Relaxed surfaces of HoNi5Zn7 (Imm2)

Miller indices refer to the conventional cell with roughly a = 5.0 Å, b = 8.5 Å, c = 8.5 Å. A slab's termination, or an adsorbate's site, needn't be the most stable one. Unless it was free, the lattice is the bulk crystal's, which may come from another functional.

A (001) slab (3 Ho, 15 Ni and 21 Zn atoms), relaxed in r2SCAN with the first 13 atoms held:
39
Lattice="4.9433 0 0 0 8.4135 0 0 0 26.7102" pbc="T T F"
Zn 2.472 4.207 11.844
Zn 2.472 0 12.5
Ni 1.243 2.109 12.712
Ni 3.7 2.109 12.712
Ni 1.243 6.304 12.712
Ni 3.7 6.304 12.712
Ni 0 4.207 12.916
Zn 0 0 13.389
Ho 2.472 4.207 14.631
Zn 0 2.404 14.77
Zn 0 6.01 14.77
Zn 2.472 1.29 14.866
Zn 2.472 7.124 14.866
Zn 0 0 7.722
Zn 0 4.207 8.316
Zn 2.472 4.207 8.53
Ni 1.2 2.053 8.649
Ni 3.743 2.053 8.649
Ni 1.2 6.36 8.649
Ni 3.743 6.36 8.649
Ni 2.472 0 8.837
Ho 0 0 10.449
Zn 2.472 1.817 10.623
Zn 2.472 6.596 10.623
Zn 0 2.922 10.713
Zn 0 5.491 10.713
Zn 0 0 15.959
Zn 0 4.207 16.599
Ni 1.235 2.088 16.875
Ni 3.708 2.088 16.875
Ni 1.235 6.325 16.875
Ni 3.708 6.325 16.875
Ni 2.472 0 17.098
Zn 2.472 4.207 17.698
Ho 0 0 18.694
Zn 0 2.932 18.919
Zn 0 5.482 18.919
Zn 2.472 1.813 18.953
Zn 2.472 6.601 18.953

A (001) slab (3 Ho, 15 Ni and 21 Zn atoms), relaxed in r2SCAN with the first 13 atoms held:
39
Lattice="4.9433 0 0 0 8.4135 0 0 0 26.6209" pbc="T T F"
Ho 2.472 4.207 11.844
Zn 0 2.404 11.983
Zn 0 6.01 11.983
Zn 2.472 1.29 12.079
Zn 2.472 7.124 12.079
Zn 0 0 13.232
Zn 0 4.207 13.887
Ni 1.228 2.098 14.1
Ni 3.715 2.098 14.1
Ni 1.228 6.316 14.1
Ni 3.715 6.316 14.1
Ni 2.472 0 14.303
Zn 2.472 4.207 14.777
Ho 0 0 7.842
Zn 2.472 1.828 7.777
Zn 2.472 6.586 7.777
Zn 0 2.943 7.977
Zn 0 5.471 7.977
Zn 2.472 4.207 8.984
Zn 2.472 0 9.707
Ni 1.245 2.101 9.932
Ni 3.698 2.101 9.932
Ni 1.245 6.313 9.932
Ni 3.698 6.313 9.932
Ni 0 4.207 10.168
Zn 0 0 10.673
Ho 0 0 16.125
Zn 2.472 1.791 16.143
Zn 2.472 6.623 16.143
Zn 0 2.916 16.153
Zn 0 5.498 16.153
Ni 1.192 2.062 18.136
Ni 3.751 2.062 18.136
Ni 1.192 6.352 18.136
Ni 3.751 6.352 18.136
Ni 0 4.207 18.162
Zn 2.472 4.207 18.234
Zn 2.472 0 18.271
Zn 0 0 18.978

A (010) slab (3 Ho, 15 Ni and 21 Zn atoms), relaxed in r2SCAN with the first 13 atoms held:
39
Lattice="4.9433 0 0 0 8.3488 0 0 0 26.6706" pbc="T T F"
Zn 2.472 1.227 11.877
Zn 0 2.116 11.877
Ho 2.472 4.159 11.877
Ni 0 5.874 11.877
Zn 2.472 6.946 11.877
Zn 0 8.099 13.166
Zn 0 4.02 13.68
Ni 1.228 1.903 13.986
Ni 3.715 1.903 13.986
Ni 1.243 6.078 13.974
Ni 3.7 6.078 13.974
Zn 2.472 8.195 14.28
Zn 2.472 3.924 14.794
Zn 2.472 6.42 7.597
Zn 0 5.404 7.726
Ho 0 0.009 7.754
Ni 2.472 1.655 7.761
Zn 0 2.845 7.778
Zn 2.472 3.965 8.802
Zn 2.472 8.206 9.505
Ni 1.237 1.926 9.783
Ni 3.707 1.926 9.783
Ni 1.249 6.09 9.767
Ni 3.695 6.09 9.767
Zn 0 4.044 10.139
Zn 0 8.097 10.615
Zn 0 2.789 16.008
Zn 0 5.377 16.022
Ni 2.472 1.695 16.068
Zn 2.472 6.284 16.068
Ho 0 8.324 16.135
Ni 1.187 1.949 18.028
Ni 3.756 1.949 18.028
Zn 2.472 4.066 17.954
Ni 1.185 6.215 18.051
Ni 3.758 6.215 18.051
Zn 2.472 8.266 18.051
Zn 0 4.07 18.449
Zn 0 8.265 18.958

A (101) slab (3 Ho, 15 Ni and 21 Zn atoms), relaxed in r2SCAN with the first 13 atoms held:
39
Lattice="6.4212 0 0 0.9092 6.3565 0 0 0 27.0147" pbc="T T F"
Ho 5.438 4.715 11.924
Zn 2.77 0.695 12.043
Ni 5.092 1.639 12.003
Zn 1.08 2.644 12.043
Ni 2.343 4.808 12.003
Ni 3.371 2.923 13.176
Zn 0.014 0.012 13.417
Ni 4.134 0.809 14.143
Zn 5.758 2.606 14.121
Ni 1.386 3.978 14.143
Zn 3.395 5.331 14.121
Zn 1.723 1.494 14.757
Zn 5.814 5.042 15.091
Ho 7.131 6.183 7.744
Ni 3.368 0.148 7.817
Zn 4.617 2.327 7.822
Ni 0.624 3.313 7.817
Zn 2.957 4.241 7.822
Ni 5.237 4.542 8.89
Zn 1.892 1.64 8.997
Zn 4.376 0.611 9.916
Ni 6.028 2.444 9.863
Zn 1.224 4.245 9.916
Ni 3.273 5.621 9.863
Zn 3.588 3.111 10.545
Zn 0.4 0.347 10.819
Zn 5.608 0.979 16.186
Ho 3.562 3.089 16.246
Zn 1.764 5.413 16.186
Ni 6.855 3.178 16.274
Ni 4.116 6.336 16.274
Ni 1.463 1.269 17.388
Zn 5.488 4.758 17.787
Ni 5.725 2.279 18.232
Ni 3.067 5.344 18.232
Zn 3.792 0.845 18.473
Zn 1.374 3.634 18.473
Zn 0.017 0.015 18.86
Zn 3.822 3.314 19.229

A (011) slab (4 Ho, 20 Ni and 28 Zn atoms), relaxed in r2SCAN with the first 20 atoms held:
52
Lattice="4.9433 0 0 0 11.8528 0 0 0 27.1925" pbc="T T F"
Ni 1.243 2.875 11.49
Ni 3.7 2.875 11.49
Ni 1.228 8.802 11.49
Ni 3.715 8.802 11.49
Zn 0 1.217 12.744
Zn 2.472 7.144 12.744
Zn 2.472 4.522 12.825
Zn 0 10.449 12.825
Zn 0 3.896 13.457
Zn 2.472 9.822 13.457
Zn 2.472 1.94 13.596
Zn 0 7.867 13.596
Ni 1.243 5.87 14.462
Ni 3.7 5.87 14.462
Ni 1.228 11.796 14.462
Ni 3.715 11.796 14.462
Zn 0 2.044 15.323
Zn 2.472 7.97 15.323
Zn 2.472 3.771 15.413
Zn 0 9.698 15.413
Zn 0 1.684 7.844
Ni 1.17 5.857 8.809
Ni 3.773 5.857 8.809
Ni 1.316 11.726 8.751
Ni 3.627 11.726 8.751
Zn 2.472 2.031 9.308
Zn 0 3.705 9.378
Zn 0 7.972 9.377
Zn 2.472 9.582 9.419
Ni 0 1.234 10.211
Zn 2.472 4.509 10.2
Ni 2.472 7.195 10.195
Zn 0 10.449 10.206
Ho 2.472 0.027 11.328
Ho 0 5.942 11.313
Ni 2.472 1.299 16.061
Zn 0 4.636 16.113
Ni 0 7.213 16.089
Zn 2.472 10.559 16.133
Ho 0 0.113 17.329
Ho 2.472 5.99 17.308
Ni 1.212 2.922 17.407
Ni 3.732 2.922 17.407
Ni 1.237 8.851 17.414
Ni 3.706 8.851 17.414
Zn 2.472 1.239 18.6
Zn 0 7.091 18.702
Zn 0 4.555 18.795
Zn 2.472 10.635 18.791
Zn 2.472 3.804 19.251
Zn 0 9.7 19.315
Zn 2.472 8.091 19.376
